Relaxed surfaces of Zn2SnSiN4 (Pmn21)

Miller indices refer to the conventional cell with roughly a = 6.5 Å, b = 5.5 Å, c = 5.2 Å. A slab's termination, or an adsorbate's site, needn't be the most stable one. Unless it was free, the lattice is the bulk crystal's, which may come from another functional.

A (010) slab (16 N, 4 Si, 4 Sn and 8 Zn atoms), relaxed in r2SCAN:
32
Lattice="5.256 0 0 0 6.3481 0 0 0 23.666" pbc="T T F"
N 3.246 1.743 7.217
N 3.246 4.605 7.217
Zn 5.147 1.627 7.404
Zn 5.147 4.721 7.404
N 0.911 3.174 8.036
Si 2.675 3.174 8.005
Sn 2.659 0 8.086
N 0.592 0 8.322
N 3.206 3.174 9.725
Sn 0.015 3.174 9.943
Si 0.004 0 10.012
N 3.526 0 9.996
N 0.619 1.418 10.842
N 0.619 4.93 10.842
Zn 2.661 1.59 10.876
Zn 2.661 4.758 10.876
Zn 0.033 1.584 12.79
N 3.247 1.756 12.824
N 3.247 4.592 12.824
Zn 0.033 4.764 12.79
Sn 2.643 0 13.723
N 0.898 3.174 13.67
Si 2.632 3.174 13.654
N 0.578 0 13.941
N 3.22 3.174 15.344
N 3.539 0 15.63
Sn 0.031 3.174 15.58
Si 0.047 0 15.661
Zn 2.519 1.547 16.262
Zn 2.519 4.801 16.262
N 0.618 1.431 16.449
N 0.618 4.917 16.449
